Relaxed structures from a DFT study of interstitial H near the interface of amorphous HfO2 on amorphous In2O3

They can include metastable forms and reference structures, such as a clean host or a free molecule. Learned potentials proposed many of the starting structures, and made any amorphous part.

A periodic cell (HHf40In52O158, net moment 1 μB), relaxed in r2SCAN:
251
Lattice="11 0 0 0 11 0 0 0 26.2338" pbc="T T T"
Hf 7.721 8.116 0.201
Hf 5.605 5.452 0.31
O 9.529 7.123 0.251
O 5.842 9.444 0.255
O 10.989 4.551 0.405
In 1.818 5.662 0.539
O 3.909 6.414 0.51
In 9.834 0.214 0.64
O 1.058 0.804 0.576
O 7.727 0.864 0.747
O 2.716 3.65 0.988
O 2.782 9.643 1.115
In 5.725 0.322 1.393
In 0.755 2.883 1.417
In 4.312 8.261 1.386
O 3.776 1.244 1.591
O 6.517 7.136 1.61
O 8.669 9.328 1.641
O 9.901 1.964 1.914
In 10.734 8.29 1.873
In 7.923 2.841 2.051
O 5.595 4.566 2.084
O 1.511 7.189 2.062
In 2.12 0.112 2.462
O 6.101 1.987 2.655
In 4.2 3.037 2.69
O 0.998 4.693 2.894
O 8.217 4.663 3.149
O 0.203 10.126 3.061
O 5.616 10.149 3.227
O 1.35 1.905 3.298
In 7.495 9.195 3.312
In 6.408 5.945 3.445
O 4.284 7.448 3.371
In 10.156 5.307 3.615
O 9.989 7.419 3.695
In 2.378 6.395 3.763
In 10.283 1.395 3.954
O 8.251 1.949 4.099
O 3.515 4.493 4.151
O 7.082 7.594 4.472
O 2.673 10.518 4.515
In 6.335 0.918 4.587
O 4.324 1.976 4.65
In 1.606 3.554 4.635
O 10.441 3.4 4.831
In 4.247 9.013 4.831
In 0.776 9.517 5.033
O 7.905 10.389 4.956
O 2.246 7.997 5.248
In 8.236 3.618 5.419
O 6.381 5.025 5.412
O 1.291 5.545 5.544
In 8.876 7.503 5.565
O 10.722 0.385 5.714
O 9.241 5.487 5.7
In 4.788 3.689 5.818
In 3.197 0.835 6.142
O 6.671 2.402 6.209
O 5.098 10.668 6.168
O 1.822 2.529 6.44
O 10.357 8.766 6.5
O 4.594 7.898 6.65
In 8.999 10.459 6.695
In 10.806 4.771 6.921
In 2.611 6.708 6.969
O 4.162 5.172 7.241
In 5.999 6.326 7.15
O 7.581 7.867 7.184
In 0.32 1.561 7.543
O 4.207 2.305 7.475
O 9.64 3.056 7.465
O 1.895 10.886 7.673
H 10.381 7.219 7.763
In 6.025 1.369 7.886
In 5.691 9.337 7.878
O 1.547 4.99 8.12
O 7.408 10.745 8.096
O 10.077 6.43 8.249
O 10.126 0.079 8.424
In 2.982 3.6 8.539
O 1.596 7.652 8.534
O 7.3 5.186 8.622
In 0.467 9.374 8.666
O 4.722 10.96 9.042
In 8.172 7.207 9.127
O 5.928 7.663 9.132
In 8.69 3.483 9.346
O 1.497 2.18 9.377
O 6.634 2.395 9.613
In 2.697 0.396 9.651
O 9.585 8.812 9.672
In 0.811 6.01 9.767
O 10.419 4.428 9.988
In 8.621 10.789 10.003
O 4.037 4.22 10.182
In 6.034 4.488 10.19
O 1.397 10.011 10.506
O 9.343 1.813 10.642
In 5.604 0.824 10.89
O 6.684 9.997 10.883
In 0.332 2.897 11.08
O 7.909 7.323 11.214
O 3.545 7.424 11.247
In 5.648 8.019 11.194
O 7.828 4.269 11.316
O 3.632 1.167 11.375
O 0.469 7.155 11.449
O 1.668 4.745 11.522
O 5.733 5.911 11.741
In 9.699 8.26 11.813
In 1.997 8.599 11.919
In 3.664 5.419 11.982
O 9.062 10.282 12.051
In 8.292 2.598 12.442
O 6.758 1.192 12.526
O 0.966 1.606 12.738
In 7.665 5.865 12.758
O 10.237 3.686 12.871
In 0.22 5.515 12.957
In 3.041 2.257 13.069
O 4.468 3.712 13.126
O 5.835 8.672 13.216
In 7.215 10.247 13.225
In 10.523 0.01 13.303
O 0.214 9.048 13.301
O 9.504 6.793 13.412
O 3.141 9.086 13.58
O 9.286 1.572 14.02
O 7.22 3.515 14.182
O 1.613 3.94 14.217
O 3.978 6.099 14.168
O 3.66 1.027 14.622
Hf 0.134 2.661 14.609
O 6.707 6.047 14.591
O 0.788 6.446 14.747
Hf 4.54 8.104 14.744
O 8.745 9.297 14.677
Hf 5.408 4.335 14.817
In 2.26 10.445 14.855
O 0.511 0.554 15.136
Hf 10.448 8.044 15.133
O 6.906 0.363 15.153
Hf 2.437 5.52 15.529
Hf 7.948 2.216 15.613
O 9.7 3.654 15.648
O 1.213 8.835 15.727
O 3.6 3.87 15.934
O 6.189 8.445 15.87
O 3.878 9.763 16.101
Hf 4.942 0.634 16.204
O 5.91 2.617 16.259
O 9.241 6.548 16.269
O 3.354 7.188 16.35
Hf 7.162 6.847 16.459
Hf 8.09 10.083 16.484
O 9.147 0.843 16.592
O 0.904 2.455 16.604
O 5.71 5.37 16.72
O 10.061 9.389 16.896
Hf 9.411 4.752 17.288
Hf 0.096 0.769 17.401
O 1.74 5.066 17.372
Hf 2.277 8.526 17.396
O 8.054 3.243 17.468
O 6.266 10.734 17.488
O 3.675 1.183 17.635
Hf 2.579 3.133 17.651
O 7.859 8.378 17.768
O 1.536 10.426 17.868
Hf 6.255 3.992 18.006
O 0.664 7.492 18.134
O 7.666 5.622 18.248
O 4.41 3.455 18.554
O 10.616 4.453 18.792
Hf 9.921 8.622 18.804
O 8.495 10.385 18.819
O 10.09 1.557 19.043
O 1.505 1.678 18.954
Hf 6.584 9.674 19.123
O 3.174 9.048 19.206
Hf 2.934 0.157 19.371
Hf 1.216 5.827 19.371
O 5.851 7.834 19.363
O 2.14 3.895 19.638
O 3.155 6.276 19.564
O 9.08 7.182 19.899
O 4.974 10.712 19.912
Hf 0.248 2.925 20.135
O 6.153 4.456 20.085
Hf 7.162 6.394 20.21
O 10.516 9.888 20.243
Hf 8.953 0.591 20.431
Hf 4.105 3.661 20.525
Hf 4.041 7.671 20.505
O 7.216 1.784 20.593
O 0.532 7.403 20.657
O 3.681 1.697 20.779
O 7.198 10.228 21.057
O 0.297 4.897 21.188
O 1.94 10.744 21.208
O 9.59 2.477 21.348
O 8.444 5.121 21.286
Hf 5.635 0.763 21.537
O 5.493 6.639 21.498
Hf 0.865 9.085 21.724
Hf 7.465 3.474 21.83
Hf 9.918 6.515 21.833
O 1.101 2.454 21.991
O 3.206 4.708 21.981
O 7.813 7.582 21.985
O 2.807 8.054 22.045
O 5.385 2.837 22.149
O 9.339 0.105 22.376
O 10.03 8.509 22.632
O 4.268 10.913 22.73
Hf 2.477 1.045 22.822
Hf 8.06 9.541 22.879
Hf 1.33 4.426 23.02
O 6.474 4.767 23.191
O 0.668 6.441 23.21
Hf 10.239 1.769 23.293
Hf 6.498 6.787 23.365
O 6.798 0.304 23.518
O 8.217 2.76 23.519
Hf 4.455 4.376 23.611
O 6.169 8.816 23.628
O 0.82 0.582 23.825
O 3.005 2.801 23.811
O 1.175 9.021 23.812
O 9.228 6.26 23.881
O 10.764 3.639 24.004
O 4.575 6.414 23.959
Hf 2.642 7.292 24.002
O 2.511 5.206 24.511
Hf 5.04 10.284 24.533
Hf 10.488 7.851 24.673
O 8.591 8.986 24.788
O 3.146 0.405 24.865
O 3.542 8.889 24.918
O 9.367 1.105 25.03
Hf 7.439 1.753 25.107
In 9.405 4.737 25.325
O 6.913 6.53 25.395
O 4.997 3.849 25.497
O 5.493 1.103 25.584
O 1.295 7.357 25.602
Hf 1.789 10.065 25.559
In 3.549 2.218 25.874
O 7.838 3.593 26.198
O 10.879 9.471 26.229

A periodic cell (HHf40In52O158, net moment 1 μB), relaxed in r2SCAN:
251
Lattice="11 0 0 0 11 0 0 0 26.2338" pbc="T T T"
O 7.678 3.653 0.024
Hf 7.693 8.087 0.247
Hf 5.785 5.341 0.311
O 9.529 7.139 0.317
O 5.778 9.358 0.318
O 0.956 0.78 0.519
O 4.02 6.252 0.523
In 1.895 5.6 0.597
In 9.709 0.126 0.68
O 7.638 0.829 0.729
O 2.522 3.575 0.787
O 10.616 4.557 0.753
O 2.791 9.83 1.029
In 0.633 2.752 1.207
In 4.01 8.188 1.248
In 5.652 0.246 1.424
O 3.754 1.321 1.6
O 6.657 6.938 1.556
O 8.655 9.353 1.66
O 9.793 1.904 1.934
O 1.82 7.417 1.945
In 10.847 8.301 1.851
In 7.844 2.88 2.089
O 5.719 4.46 2.099
In 2.082 0.167 2.443
O 6.124 1.879 2.705
In 4.301 3.023 2.699
O 1.273 4.932 2.724
In 10.195 5.227 2.903
O 0.243 10.093 3.03
O 1.266 1.981 3.166
O 8.2 4.729 3.189
O 4.398 7.491 3.321
O 5.595 10.189 3.316
In 6.257 6.074 3.435
In 7.504 9.319 3.356
O 10.215 7.216 3.584
In 2.436 6.521 3.727
In 10.247 1.57 4.006
O 3.666 4.576 4.052
O 8.242 2.139 4.196
In 1.758 3.628 4.379
O 7.316 7.601 4.37
O 2.675 10.649 4.483
O 10.526 3.679 4.569
In 6.335 1.023 4.682
O 4.29 2.079 4.674
In 4.265 9.13 4.782
O 7.906 10.558 4.938
In 0.816 9.646 5.034
O 2.304 8.116 5.196
In 8.161 3.892 5.328
O 6.353 5.177 5.379
O 1.546 5.571 5.464
In 9.075 7.405 5.458
O 10.67 0.458 5.688
In 4.773 3.802 5.848
In 3.163 0.947 6.137
O 9.255 5.489 6.174
O 5.081 10.797 6.173
O 1.657 2.632 6.274
O 6.626 2.579 6.251
O 10.382 8.818 6.382
In 0.089 4.494 6.563
O 4.649 8.003 6.59
In 8.943 10.406 6.694
In 2.683 6.769 6.896
O 7.695 7.937 7.105
In 6.044 6.433 7.158
O 4.194 5.281 7.252
O 4.115 2.392 7.473
In 0.314 1.531 7.561
O 9.84 3.103 7.584
H 9.459 5.931 7.643
O 1.874 10.923 7.597
In 5.995 1.499 7.926
In 5.648 9.463 7.87
O 1.513 4.979 8.055
O 7.373 10.831 8.098
O 10.093 0.045 8.394
O 1.547 7.664 8.381
In 2.954 3.658 8.636
O 7.216 5.22 8.604
O 9.725 6.099 8.597
In 0.42 9.361 8.568
O 4.68 0.02 9.026
In 8.093 7.374 9.132
O 5.929 7.779 9.097
O 1.498 2.154 9.358
In 8.989 3.899 9.371
In 0.662 6.118 9.529
In 2.684 0.376 9.641
O 6.479 2.373 9.727
O 9.605 8.835 9.668
In 8.602 10.877 10.024
O 4.067 4.368 10.147
In 6.083 4.443 10.186
O 10.695 4.49 10.43
O 1.427 9.919 10.397
O 9.368 1.889 10.574
In 5.519 0.871 10.95
O 6.631 10.048 10.887
In 0.392 2.66 11.173
O 7.899 7.395 11.236
In 5.664 8.031 11.21
O 7.938 4.315 11.264
O 3.591 7.402 11.264
O 3.539 1.205 11.392
O 0.583 7.042 11.367
O 5.791 5.903 11.731
In 9.766 8.239 11.74
O 1.949 4.237 11.885
In 2.023 8.575 11.887
In 3.734 5.399 12.01
O 9.036 10.255 12.065
In 8.336 2.601 12.41
O 6.776 1.231 12.519
In 0.273 5.34 12.731
In 7.689 5.873 12.745
O 0.919 1.426 12.859
O 10.262 3.562 12.958
In 2.948 2.403 13.08
O 4.57 3.681 13.149
O 5.84 8.684 13.241
O 0.232 8.962 13.196
In 7.174 10.285 13.198
O 9.58 6.718 13.308
In 10.37 10.838 13.549
O 3.12 9.066 13.58
O 9.221 1.516 14.049
O 7.262 3.547 14.15
O 4.031 6.071 14.192
O 1.625 3.783 14.419
O 0.89 6.348 14.513
O 3.632 1.056 14.608
O 6.789 6.055 14.601
Hf 0.111 2.563 14.687
Hf 5.45 4.341 14.812
Hf 4.528 8.098 14.764
O 8.932 9.3 14.777
In 2.239 10.46 14.817
Hf 10.507 7.807 14.968
O 6.91 0.32 15.15
O 0.474 0.479 15.25
Hf 2.452 5.461 15.513
Hf 7.925 2.228 15.597
O 9.677 3.62 15.675
O 1.107 8.778 15.696
O 6.166 8.412 15.904
O 3.644 3.876 15.985
O 3.847 9.758 16.07
Hf 4.923 0.635 16.17
O 5.905 2.615 16.228
O 9.311 6.519 16.233
O 3.311 7.186 16.326
Hf 7.197 6.859 16.459
Hf 8.155 10.128 16.546
O 9.107 0.922 16.635
O 0.86 2.403 16.696
O 5.726 5.404 16.723
O 10.153 9.718 17.189
Hf 9.405 4.719 17.296
O 1.699 5.055 17.352
Hf 2.237 8.525 17.358
Hf 0.049 0.679 17.488
O 8.014 3.254 17.482
O 6.248 10.706 17.471
O 3.678 1.184 17.631
Hf 2.555 3.094 17.637
O 7.976 8.389 17.739
O 1.631 10.432 17.836
Hf 6.229 4.01 18.003
O 0.644 7.482 18.133
O 7.678 5.638 18.251
O 4.399 3.429 18.571
O 10.592 4.432 18.817
Hf 9.955 8.62 18.869
O 8.399 10.42 18.915
O 1.484 1.614 19.033
O 10.048 1.546 19.116
Hf 6.541 9.688 19.134
O 3.192 9.012 19.175
Hf 1.2 5.799 19.35
O 5.864 7.821 19.344
Hf 2.933 0.135 19.357
O 2.113 3.864 19.623
O 3.14 6.23 19.57
O 9.047 7.18 19.948
O 4.966 10.743 19.915
O 6.147 4.448 20.088
Hf 0.225 2.902 20.154
Hf 7.154 6.382 20.209
O 10.5 9.903 20.304
Hf 8.916 0.59 20.496
Hf 4.091 3.649 20.526
Hf 4.016 7.648 20.482
O 0.494 7.409 20.626
O 7.204 1.787 20.66
O 3.653 1.689 20.833
O 7.138 10.216 21.129
O 0.278 4.874 21.201
O 1.948 10.695 21.219
O 8.431 5.108 21.308
O 9.567 2.483 21.43
O 5.471 6.634 21.473
Hf 5.618 0.759 21.565
Hf 0.853 9.057 21.746
Hf 9.91 6.496 21.835
Hf 7.46 3.478 21.881
O 1.055 2.432 22.029
O 3.177 4.696 21.972
O 7.794 7.565 22.034
O 2.789 8.042 22.034
O 5.377 2.842 22.173
O 9.311 0.102 22.45
O 10.014 8.479 22.656
O 4.27 10.866 22.743
Hf 2.482 1.028 22.785
Hf 8.052 9.515 22.914
Hf 1.326 4.396 23.025
O 6.448 4.785 23.205
O 0.708 6.428 23.152
Hf 10.231 1.761 23.344
Hf 6.415 6.809 23.349
O 6.786 0.329 23.579
O 8.237 2.844 23.622
Hf 4.43 4.374 23.608
O 6.146 8.832 23.66
O 0.812 0.532 23.825
O 2.999 2.786 23.767
O 9.305 6.195 23.915
O 4.509 6.432 23.907
O 1.148 8.96 23.851
Hf 2.585 7.249 23.99
O 10.844 3.592 24.18
O 2.511 5.171 24.504
Hf 4.993 10.245 24.569
Hf 10.459 7.803 24.71
O 3.127 0.414 24.813
O 8.581 8.96 24.818
O 3.475 8.846 24.982
O 9.34 1.126 25.09
Hf 7.379 1.715 25.118
In 9.312 4.657 25.313
O 6.938 6.528 25.335
O 4.997 3.801 25.472
Hf 1.711 10.149 25.487
O 5.436 1.043 25.623
O 1.217 7.168 25.615
In 3.558 2.21 25.827
O 10.873 9.444 26.224

A periodic cell (HHf40In52O158, charge -1), relaxed in r2SCAN:
251
Lattice="11 0 0 0 11 0 0 0 26.2338" pbc="T T T"
O 9.528 7.106 0.236
Hf 7.719 8.111 0.203
O 5.852 9.441 0.229
Hf 5.582 5.468 0.307
O -0.001 4.545 0.393
O 3.894 6.438 0.504
In 9.841 0.208 0.644
O 1.062 0.794 0.567
In 1.815 5.666 0.569
O 7.734 0.846 0.738
O 2.719 3.65 0.98
O 2.792 9.64 1.106
In 5.732 0.318 1.385
In 0.759 2.88 1.418
In 4.333 8.27 1.42
O 3.78 1.24 1.583
O 6.495 7.143 1.599
O 8.673 9.31 1.636
O 9.9 1.963 1.905
In 10.734 8.29 1.881
In 7.929 2.854 2.054
O 5.589 4.57 2.071
O 1.515 7.199 2.072
In 2.126 0.107 2.463
O 6.108 1.986 2.639
In 4.205 3.034 2.69
O 1.004 4.696 2.884
O 0.198 10.132 3.048
O 8.226 4.696 3.091
O 5.606 10.125 3.193
O 1.352 1.903 3.288
In 7.499 9.201 3.317
In 6.416 5.936 3.443
O 4.288 7.432 3.385
In 10.155 5.303 3.615
O 10.003 7.42 3.701
In 2.378 6.395 3.776
In 10.277 1.395 3.952
O 8.249 1.978 4.098
O 3.52 4.484 4.15
O 7.089 7.59 4.465
O 2.671 10.512 4.505
In 6.336 0.924 4.586
O 4.335 1.966 4.644
In 1.611 3.549 4.632
O 10.448 3.399 4.82
In 4.244 9.004 4.841
O 7.905 10.412 4.945
In 0.771 9.516 5.031
O 2.244 7.998 5.258
O 6.395 5.008 5.408
In 8.251 3.602 5.47
O 1.301 5.539 5.547
In 8.881 7.501 5.567
O 10.717 0.383 5.712
O 9.247 5.483 5.695
In 4.793 3.679 5.82
In 3.199 0.824 6.141
O 6.672 2.389 6.222
O 5.095 10.65 6.161
O 1.827 2.521 6.436
O 10.358 8.765 6.511
O 4.593 7.879 6.657
In 8.994 10.454 6.698
In 10.816 4.776 6.922
In 2.621 6.706 6.98
In 6.006 6.312 7.147
O 4.169 5.156 7.25
O 7.577 7.861 7.183
In 0.322 1.558 7.539
O 4.209 2.289 7.477
O 9.632 3.063 7.455
O 1.894 10.88 7.676
H 10.378 7.221 7.763
In 6.027 1.359 7.9
In 5.686 9.325 7.881
O 1.552 4.986 8.128
O 7.405 10.731 8.11
O 10.08 6.431 8.251
O 10.125 0.081 8.428
In 2.989 3.594 8.54
O 7.309 5.18 8.628
O 1.608 7.651 8.553
In 0.468 9.373 8.662
In 8.17 7.207 9.13
O 5.934 7.656 9.144
O 4.722 10.948 9.056
In 8.693 3.481 9.347
O 1.498 2.178 9.382
O 6.635 2.391 9.629
In 2.695 0.391 9.654
O 9.585 8.808 9.681
In 0.811 6.011 9.769
O 10.417 4.433 9.999
In 8.622 10.787 10.004
O 4.039 4.207 10.195
In 6.037 4.487 10.191
O 1.383 10.017 10.52
O 9.35 1.812 10.655
In 5.604 0.823 10.898
O 6.679 9.991 10.916
In 0.335 2.897 11.079
O 7.91 7.322 11.225
In 5.649 8.015 11.202
O 7.83 4.268 11.329
O 3.548 7.42 11.26
O 3.628 1.149 11.392
O 1.67 4.738 11.535
O 0.473 7.151 11.461
O 5.733 5.906 11.751
In 9.702 8.257 11.813
In 2 8.599 11.914
In 3.666 5.411 11.982
O 9.062 10.278 12.061
In 8.291 2.592 12.444
O 6.752 1.193 12.542
O 0.968 1.607 12.747
In 7.668 5.864 12.761
O 10.24 3.682 12.884
In 0.22 5.512 12.959
In 3.045 2.251 13.071
O 4.47 3.707 13.139
O 5.833 8.659 13.236
In 7.211 10.24 13.221
In 10.539 0.018 13.279
O 0.21 9.048 13.314
O 9.507 6.792 13.421
O 3.136 9.076 13.588
O 9.286 1.565 14.026
O 7.221 3.511 14.194
O 1.615 3.934 14.231
O 3.981 6.09 14.18
O 3.657 1.021 14.632
Hf 0.134 2.656 14.612
O 6.714 6.04 14.599
Hf 4.536 8.093 14.748
O 8.725 9.268 14.695
Hf 5.41 4.33 14.821
O 0.788 6.439 14.754
In 2.255 10.437 14.855
O 0.507 0.545 15.138
Hf 10.447 8.04 15.131
O 6.904 0.355 15.161
Hf 2.436 5.51 15.532
Hf 7.948 2.208 15.614
O 9.702 3.647 15.656
O 1.213 8.827 15.734
O 3.603 3.863 15.943
O 6.171 8.429 15.895
O 3.871 9.757 16.109
Hf 4.941 0.625 16.206
O 5.909 2.607 16.267
O 9.246 6.542 16.279
O 3.351 7.177 16.36
Hf 7.162 6.841 16.461
Hf 8.091 10.078 16.487
O 9.146 0.838 16.597
O 0.905 2.444 16.61
O 5.71 5.364 16.727
O 10.067 9.396 16.901
Hf 9.412 4.745 17.291
Hf 0.096 0.756 17.398
O 1.737 5.056 17.376
Hf 2.28 8.519 17.399
O 8.054 3.236 17.472
O 6.263 10.725 17.493
O 3.678 1.174 17.641
Hf 2.58 3.123 17.652
O 7.867 8.371 17.771
O 1.539 10.419 17.874
Hf 6.256 3.984 18.008
O 0.664 7.485 18.139
O 7.666 5.614 18.251
O 4.412 3.445 18.558
O 10.617 4.445 18.796
Hf 9.923 8.615 18.802
O 8.494 10.38 18.82
O 10.094 1.547 19.041
O 1.508 1.668 18.959
Hf 6.586 9.664 19.123
O 3.176 9.039 19.212
Hf 2.937 0.148 19.374
Hf 1.218 5.819 19.373
O 5.853 7.824 19.362
O 2.143 3.887 19.638
O 3.157 6.27 19.564
O 9.085 7.171 19.897
O 4.976 10.7 19.917
Hf 0.252 2.916 20.135
O 6.154 4.447 20.087
Hf 7.165 6.386 20.212
O 10.517 9.878 20.243
Hf 8.956 0.583 20.429
Hf 4.108 3.648 20.527
Hf 4.044 7.661 20.509
O 7.218 1.775 20.587
O 0.537 7.394 20.661
O 3.681 1.687 20.781
O 7.203 10.218 21.054
O 0.301 4.89 21.187
O 1.94 10.734 21.209
O 9.593 2.469 21.343
O 8.448 5.11 21.282
Hf 5.642 0.75 21.543
O 5.497 6.632 21.5
Hf 0.868 9.076 21.727
Hf 7.468 3.464 21.826
Hf 9.92 6.506 21.834
O 1.104 2.447 21.989
O 3.211 4.701 21.976
O 7.817 7.573 21.978
O 2.809 8.041 22.048
O 5.389 2.824 22.148
O 9.342 0.097 22.372
O 10.032 8.502 22.63
O 4.267 10.902 22.725
Hf 2.482 1.037 22.822
Hf 8.061 9.534 22.877
Hf 1.332 4.418 23.022
O 6.477 4.758 23.181
O 0.663 6.431 23.213
Hf 10.24 1.763 23.292
Hf 6.513 6.777 23.369
O 6.797 0.291 23.505
O 8.216 2.738 23.507
Hf 4.458 4.371 23.61
O 6.168 8.805 23.614
O 0.822 0.574 23.819
O 3.007 2.796 23.807
O 1.177 9.012 23.812
O 9.217 6.255 23.87
O 10.759 3.636 23.997
O 4.587 6.407 23.966
Hf 2.646 7.283 24.01
O 2.52 5.2 24.501
Hf 5.045 10.273 24.533
Hf 10.49 7.845 24.674
O 8.587 8.975 24.783
O 3.149 0.401 24.86
O 3.543 8.887 24.905
O 9.374 1.092 25.024
Hf 7.447 1.748 25.112
In 9.407 4.748 25.334
O 6.921 6.514 25.395
O 5 3.85 25.494
O 5.498 1.101 25.572
O 1.295 7.345 25.601
Hf 1.793 10.06 25.563
In 3.554 2.214 25.873
O 7.855 3.571 26.183
O 10.879 9.46 26.218

A periodic cell (HHf40In52O158, charge -1), relaxed in r2SCAN:
251
Lattice="11 0 0 0 11 0 0 0 26.2338" pbc="T T T"
O 7.743 3.608 0.001
Hf 7.695 8.074 0.25
Hf 5.751 5.359 0.321
O 9.516 7.069 0.261
O 5.79 9.336 0.285
O 0.972 0.758 0.515
O 4.003 6.269 0.515
In 1.882 5.6 0.648
In 9.732 0.108 0.675
O 7.666 0.769 0.701
O 2.547 3.571 0.785
O 10.686 4.566 0.78
O 2.803 9.809 1.018
In 0.666 2.734 1.224
In 4.021 8.18 1.317
In 5.687 0.221 1.417
O 3.782 1.299 1.593
O 6.658 6.934 1.561
O 8.689 9.296 1.659
O 9.815 1.891 1.918
In 10.866 8.295 1.886
O 1.839 7.412 1.987
In 7.878 2.89 2.098
O 5.732 4.454 2.091
In 2.113 0.148 2.452
O 6.154 1.871 2.673
In 4.321 3.005 2.712
O 1.315 4.927 2.762
In 10.236 5.215 2.982
O 0.268 10.09 3.037
O 1.3 1.971 3.172
O 8.229 4.724 3.195
O 4.423 7.467 3.347
O 5.639 10.156 3.3
In 7.554 9.282 3.384
In 6.33 6.036 3.455
O 10.245 7.215 3.62
In 2.459 6.509 3.789
In 10.273 1.547 4.001
O 3.696 4.556 4.082
O 8.27 2.129 4.176
In 1.78 3.614 4.419
O 7.374 7.564 4.399
O 2.718 10.619 4.474
O 10.558 3.659 4.583
In 6.368 1.008 4.657
O 4.331 2.052 4.671
In 4.298 9.104 4.809
O 7.946 10.556 4.937
In 0.851 9.629 5.054
O 2.327 8.098 5.253
In 8.229 3.832 5.398
O 6.399 5.149 5.405
O 1.565 5.548 5.519
In 9.114 7.372 5.547
O 10.716 0.432 5.673
In 4.806 3.792 5.857
In 3.197 0.921 6.137
O 6.656 2.555 6.236
O 9.286 5.447 6.235
O 5.13 10.782 6.182
O 1.688 2.628 6.309
O 10.425 8.809 6.417
In 0.105 4.455 6.644
O 4.678 7.975 6.608
In 8.982 10.401 6.695
In 2.682 6.758 6.988
O 7.681 7.966 7.135
In 6.085 6.419 7.157
O 4.236 5.252 7.319
O 9.748 2.965 7.436
O 4.153 2.376 7.465
In 0.348 1.48 7.554
O 1.924 10.907 7.591
H 9.664 6.026 7.792
In 6.01 1.446 7.874
In 5.709 9.419 7.869
O 1.54 4.981 8.103
O 7.407 10.818 8.11
O 10.141 0 8.397
O 9.99 6.609 8.508
In 2.992 3.646 8.62
O 7.313 5.236 8.633
O 1.683 7.645 8.579
In 0.365 9.219 8.622
O 4.714 0.019 9.027
O 5.947 7.741 9.126
In 8.136 7.351 9.169
In 8.734 3.521 9.268
O 1.521 2.157 9.369
In 2.674 0.343 9.623
O 6.646 2.436 9.61
In 0.716 6.007 9.703
O 9.542 8.902 9.774
O 10.438 4.376 10.036
In 8.616 10.848 10.015
In 6.07 4.524 10.183
O 4.082 4.163 10.252
O 1.358 9.967 10.444
O 9.34 1.825 10.628
In 5.578 0.884 10.877
O 6.635 10.04 10.917
In 0.348 2.853 11.087
In 5.63 8.047 11.212
O 7.851 4.309 11.33
O 3.552 7.424 11.26
O 7.854 7.396 11.278
O 3.591 1.121 11.385
O 0.439 7.142 11.43
O 1.68 4.718 11.538
O 5.721 5.925 11.749
In 9.678 8.282 11.849
In 1.975 8.585 11.874
In 3.661 5.412 11.985
O 9.015 10.313 12.097
In 8.294 2.622 12.427
O 6.728 1.251 12.525
O 0.949 1.576 12.763
In 7.648 5.888 12.765
O 10.244 3.669 12.896
In 0.212 5.507 12.923
In 3.03 2.241 13.062
O 4.454 3.698 13.157
In 7.16 10.286 13.201
In 10.489 0.005 13.333
O 5.801 8.694 13.251
O 0.193 9.045 13.31
O 9.501 6.785 13.428
O 3.094 9.045 13.578
O 9.258 1.579 14.033
O 7.208 3.524 14.204
O 1.613 3.909 14.243
O 3.966 6.082 14.185
O 3.637 1.008 14.628
Hf 0.121 2.653 14.621
O 6.692 6.05 14.605
O 0.776 6.424 14.735
Hf 4.512 8.089 14.747
O 8.725 9.258 14.711
Hf 5.394 4.329 14.825
In 2.229 10.423 14.833
Hf 10.43 8.016 15.133
O 6.883 0.35 15.153
O 0.488 0.537 15.16
Hf 2.415 5.499 15.529
Hf 7.926 2.21 15.611
O 9.69 3.645 15.668
O 1.185 8.821 15.737
O 6.142 8.422 15.909
O 3.586 3.859 15.964
O 3.841 9.749 16.101
Hf 4.916 0.614 16.204
O 5.887 2.598 16.269
O 9.232 6.539 16.289
O 3.323 7.167 16.362
Hf 7.14 6.839 16.466
Hf 8.077 10.073 16.487
O 9.119 0.839 16.605
O 0.88 2.43 16.631
O 5.689 5.36 16.735
O 10.058 9.421 16.929
Hf 9.392 4.739 17.298
Hf 0.066 0.736 17.41
O 1.702 5.045 17.375
Hf 2.257 8.511 17.397
O 8.031 3.234 17.475
O 6.245 10.717 17.491
O 3.651 1.158 17.641
Hf 2.556 3.115 17.655
O 7.859 8.372 17.774
O 1.511 10.405 17.898
Hf 6.231 3.973 18.009
O 0.639 7.475 18.139
O 7.643 5.609 18.257
O 4.393 3.414 18.572
O 10.59 4.428 18.809
Hf 9.902 8.609 18.812
O 8.473 10.378 18.847
O 1.488 1.655 18.981
O 10.07 1.533 19.07
Hf 6.569 9.667 19.131
O 3.18 9.04 19.2
Hf 2.918 0.14 19.374
Hf 1.195 5.804 19.367
O 5.842 7.826 19.368
O 3.127 6.275 19.547
O 2.122 3.878 19.644
O 9.06 7.162 19.908
O 4.97 10.719 19.922
Hf 0.228 2.903 20.148
O 6.138 4.427 20.091
Hf 7.146 6.369 20.21
O 10.488 9.861 20.273
Hf 8.947 0.563 20.464
Hf 4.096 3.626 20.537
Hf 4.017 7.657 20.5
O 7.216 1.759 20.624
O 0.512 7.379 20.654
O 3.64 1.67 20.824
O 7.189 10.203 21.084
O 0.271 4.86 21.202
O 1.918 10.705 21.215
O 8.432 5.092 21.281
O 9.578 2.457 21.389
O 5.467 6.616 21.474
Hf 5.638 0.732 21.566
Hf 0.843 9.047 21.739
Hf 9.908 6.481 21.834
Hf 7.461 3.453 21.854
O 1.06 2.429 22.025
O 3.188 4.687 21.966
O 7.799 7.548 22.004
O 2.784 8.039 22.046
O 5.383 2.807 22.158
O 9.335 0.086 22.419
O 10.013 8.467 22.645
O 4.266 10.855 22.731
Hf 2.486 1.021 22.795
Hf 8.061 9.509 22.905
Hf 1.324 4.386 23.034
O 6.451 4.763 23.177
O 0.693 6.408 23.172
Hf 10.228 1.758 23.335
Hf 6.44 6.786 23.349
O 6.792 0.296 23.541
O 8.227 2.77 23.564
Hf 4.434 4.368 23.611
O 6.148 8.813 23.62
O 0.818 0.532 23.827
O 3.007 2.777 23.767
O 1.141 8.951 23.847
O 9.277 6.19 23.886
O 4.527 6.421 23.911
Hf 2.592 7.239 24.003
O 10.821 3.6 24.169
O 2.526 5.161 24.489
Hf 5.004 10.223 24.561
Hf 10.464 7.791 24.704
O 3.139 0.406 24.812
O 8.58 8.942 24.804
O 3.478 8.846 24.951
O 9.356 1.095 25.068
Hf 7.404 1.708 25.12
O 6.931 6.512 25.336
In 9.352 4.734 25.385
O 5.02 3.798 25.469
Hf 1.721 10.136 25.489
O 5.462 1.028 25.601
O 1.228 7.155 25.62
In 3.585 2.197 25.835
O 10.88 9.408 26.226
